Relaxed surfaces of Cu2SiS3 (Imm2)

Miller indices refer to the conventional cell with roughly a = 3.6 Å, b = 10.9 Å, c = 5.2 Å. A slab's termination, or an adsorbate's site, needn't be the most stable one. Unless it was free, the lattice is the bulk crystal's, which may come from another functional.

A (010) slab (6 Cu, 9 S and 3 Si atoms), relaxed in r2SCAN+rVV10:
18
Lattice="3.62 0 0 0 5.2538 0 0 0 28.5711" pbc="T T F"
S 1.81 3.889 7
Cu 0 5 7.661
Si 1.81 2.886 8.818
S 0 1.544 8.885
Cu 0 0.045 10.605
S 1.81 3.946 10.635
S 0 1.307 12.51
Cu 1.81 2.661 12.508
Si 0 0.197 14.286
S 1.81 4.102 14.286
S 0 1.307 16.061
Cu 1.81 2.661 16.063
S 1.81 3.946 17.936
Cu 0 0.045 17.966
S 0 1.544 19.686
Si 1.81 2.886 19.753
Cu 0 5 20.91
S 1.81 3.889 21.571

A (100) slab (12 Cu, 18 S and 6 Si atoms), relaxed in r2SCAN+rVV10:
36
Lattice="5.2538 0 0 0 10.878 0 0 0 23.1901" pbc="T T F"
S 1.253 1.741 6.706
S 1.253 9.137 6.706
S 1.414 5.439 7.116
Cu 0.353 3.542 7.645
Cu 0.353 7.336 7.645
Si 0.743 0 7.717
Cu 2.28 1.744 8.714
Cu 2.28 9.134 8.714
S 3.763 3.595 8.84
Si 2.689 5.439 8.754
S 3.763 7.283 8.84
S 4.179 0 8.966
Cu 5.239 3.607 10.568
S 1.416 5.439 10.648
Cu 5.239 7.271 10.568
S 1.317 1.751 10.746
S 1.317 9.127 10.746
Si 0.127 0 10.802
S 3.944 3.688 12.444
Si 2.754 5.439 12.389
S 3.944 7.19 12.444
S 4.043 0 12.542
Cu 2.612 1.832 12.622
Cu 2.612 9.046 12.622
S 1.552 5.439 14.224
S 1.136 1.844 14.35
S 1.136 9.034 14.35
Si 0.062 0 14.436
Cu 4.907 3.695 14.476
Cu 4.907 7.184 14.476
Cu 2.98 1.897 15.545
Si 3.37 5.439 15.473
Cu 2.98 8.981 15.545
S 4.041 0 16.074
S 3.879 3.698 16.484
S 3.879 7.18 16.484

A (121) slab (10 Cu, 15 S and 5 Si atoms), relaxed in r2SCAN+rVV10 with the first 10 atoms held:
30
Lattice="6.3055 0 0 1.1496 6.2758 0 0 0 26.5792" pbc="T T F"
S 6.263 1.019 11.392
Cu 2.117 1.689 11.667
S 2.159 3.859 12.298
Si 4.153 4.421 12.601
S 3.046 0.311 13.237
Cu 5.176 1.128 13.371
S 5.224 3.298 14.006
Cu 1.078 3.967 14.281
S 7.426 6.138 14.912
Si 1.964 0.423 15.215
S 5.723 5.405 6.796
S 6.211 2.06 8.08
Si 7.073 6.138 8.116
S 2.497 5.002 8.558
Cu 1.869 2.9 8.724
Cu 4.732 5.766 8.778
S 3.26 1.508 9.728
Si 5.225 2.219 10.022
Cu 1.245 5.189 10.494
S 5.287 4.324 10.638
S 1.985 2.555 15.846
Cu 4.097 3.401 15.986
S 4.203 5.571 16.61
Cu 6.414 6.147 16.974
S 5.295 2.113 17.412
Si 0.949 2.782 17.938
Cu 2.719 5.955 18.227
S 0.904 4.769 18.566
Cu 3.703 1.998 18.793
S 1.736 1.55 19.461

A (112) slab (10 Cu, 15 S and 5 Si atoms), relaxed in r2SCAN+rVV10 with the first 10 atoms held:
30
Lattice="6.3055 0 0 -2.0385 7.8622 0 0 0 23.768" pbc="T T F"
S 2.036 1.369 10.406
Cu -1.09 7.249 10.438
S 3.086 7.442 11.243
Si 2.004 5.46 11.272
Cu 5.235 3.817 11.844
S 0.01 5.802 11.811
Cu 1.988 2.157 12.525
S 3.075 4.139 12.492
S -0.142 2.349 13.33
Si 5.081 0.368 13.359
S 4.104 0.295 7.22
S 0.919 1.937 7.172
Si 6.053 0.308 7.94
S -1.169 6.386 8.096
Cu 1.036 6.526 8.246
Cu 4.196 4.622 8.954
S 1.984 4.706 9.139
Si 0.963 2.695 9.171
Cu 4.214 0.895 9.475
S 5.258 2.914 9.8
S 3.075 0.679 13.886
Cu -0.051 6.546 13.978
S 4.044 6.755 14.477
Cu 3.014 4.698 14.742
S 0.898 5.094 15.375
Si -0.106 3.273 15.535
Cu 2.855 1.969 15.656
Cu 0.401 0.307 15.916
S 4.25 3.568 16.226
S 0.993 2.071 16.907

A (103) slab (14 Cu, 21 S and 7 Si atoms), relaxed in r2SCAN+rVV10 with the first 18 atoms held:
42
Lattice="8.1221 0 0 0.8376 8.0788 0 0 0 25.454" pbc="T T F"
Cu 3.964 1.186 10.502
Cu 1.589 3.82 10.502
Si 7.203 6.494 10.65
S 8.034 4.852 11.646
S 5.655 7.491 11.646
S 2.31 2.083 11.799
Cu 6.384 3.368 12.078
Cu 4.009 6.002 12.078
Si 0.663 0.598 12.227
S 7.238 1.594 13.223
S 2.332 7.035 13.223
S 4.73 4.265 13.376
Cu 5.591 0.106 13.655
Cu 0.682 5.551 13.655
Si 3.083 2.78 13.803
S 3.915 1.138 14.799
S 1.536 3.777 14.799
S 7.15 6.447 14.952
S 4.116 3.711 7.234
Si 2.711 2.445 8.231
S 3.296 0.472 8.319
S 0.809 3.23 8.319
S 6.507 5.867 8.683
Si 4.93 4.445 9.096
Cu 7.553 1.951 9.422
Cu 2.72 7.312 9.422
S 5.594 2.702 10.112
S 3.265 5.286 10.112
S 8.881 8.007 10.22
Cu 8.002 2.257 15.257
Si 5.548 5.003 15.319
Cu 3.071 7.727 15.257
S 6.302 3.329 16.358
S 3.962 5.925 16.358
S 0.641 0.578 16.524
Cu 5.086 1.482 16.61
Cu 1.999 4.906 16.61
Si 8.119 7.321 17.105
Cu 7.68 4.393 17.55
Cu 5.161 7.186 17.55
S 5.874 0.306 18.317
S 0.91 5.811 18.317

A (011) slab (12 Cu, 18 S and 6 Si atoms), relaxed in r2SCAN+rVV10 with the first 16 atoms held:
36
Lattice="6.3055 0 0 -2.0783 6.9354 0 0 0 28.3328" pbc="T T F"
Cu 5.357 1.605 11.801
Cu 4.318 5.073 11.801
S 1.181 2.244 12.328
S 0.142 5.711 12.328
Si 2.263 0.678 13.544
Si 1.224 4.146 13.544
S 4.257 1.276 13.768
S 3.218 4.743 13.768
Cu 4.299 3.178 14.99
Cu 3.26 6.645 14.99
S 1.192 0.357 15.313
S 0.153 3.825 15.313
Cu 1.24 2.261 16.532
Cu 0.201 5.729 16.532
S 3.37 2.899 17.059
S 2.331 6.367 17.059
S 5.44 1.614 7.505
S 4.271 5.057 7.573
Cu 3.464 1.004 7.96
Si -0.922 3.575 8.772
Si 4.219 6.871 8.762
S 1.083 4.1 8.869
S 1.917 0.59 9.318
Cu 2.123 2.661 10.234
Cu 1.099 5.877 10.218
S 4.315 3.178 10.564
S 3.196 6.629 10.596
Si 4.402 1.337 18.292
Si 3.36 4.769 18.288
S 0.1 1.918 18.504
S -0.939 5.39 18.494
Cu 1.542 0.445 19.268
Cu 0.496 3.946 19.261
S 3.383 1.299 20.149
S 2.501 4.243 20.15
Cu 1.837 6.219 20.323

A (123) slab (14 Cu, 21 S and 7 Si atoms), relaxed in r2SCAN+rVV10 with the first 16 atoms held:
42
Lattice="6.3055 0 0 -0.9993 10.8346 0 0 0 25.5003" pbc="T T F"
Cu 0.949 0.069 10.86
S 0.01 6.629 10.971
Cu 5.235 4.687 11.386
S 5.124 0.413 11.612
S 3.075 5.128 11.96
Si 3.043 9.309 12.023
Cu 1.988 3.189 12.374
S 1.049 9.748 12.485
Cu -0.032 7.806 12.901
S -0.142 3.533 13.127
Si 5.081 1.594 13.537
S 4.114 8.247 13.474
Cu 3.027 6.308 13.888
S 3.088 2.033 13.999
Cu 2.007 0.091 14.415
S 0.897 6.652 14.641
S 1.011 2.051 7.197
S 4.153 0.386 7.517
Si 6.108 0.605 8.161
S 2.086 5.07 8.592
S -0.092 9.736 8.748
Cu 2.132 9.807 8.84
Si 1.061 3.196 9.04
S 5.346 3.488 9.511
Cu 4.319 1.479 9.566
Cu 5.224 8.136 9.828
S 3.03 8.176 10.085
S 2.157 1.995 10.432
Si 1.995 6.127 10.458
S 6.06 0.404 14.932
Si -0.153 4.782 15.017
Cu 4.055 9.253 15.536
Cu 2.78 3.54 15.61
S 4.169 5.24 15.57
Cu 1.135 1.693 16
S 1.953 9.831 16.118
S 0.73 3.688 16.672
Si 0.933 8.098 16.67
Cu 3.902 6.849 17.036
S 5.298 8.53 17.27
Cu 1.795 5.308 17.514
S 2.061 7.257 18.273
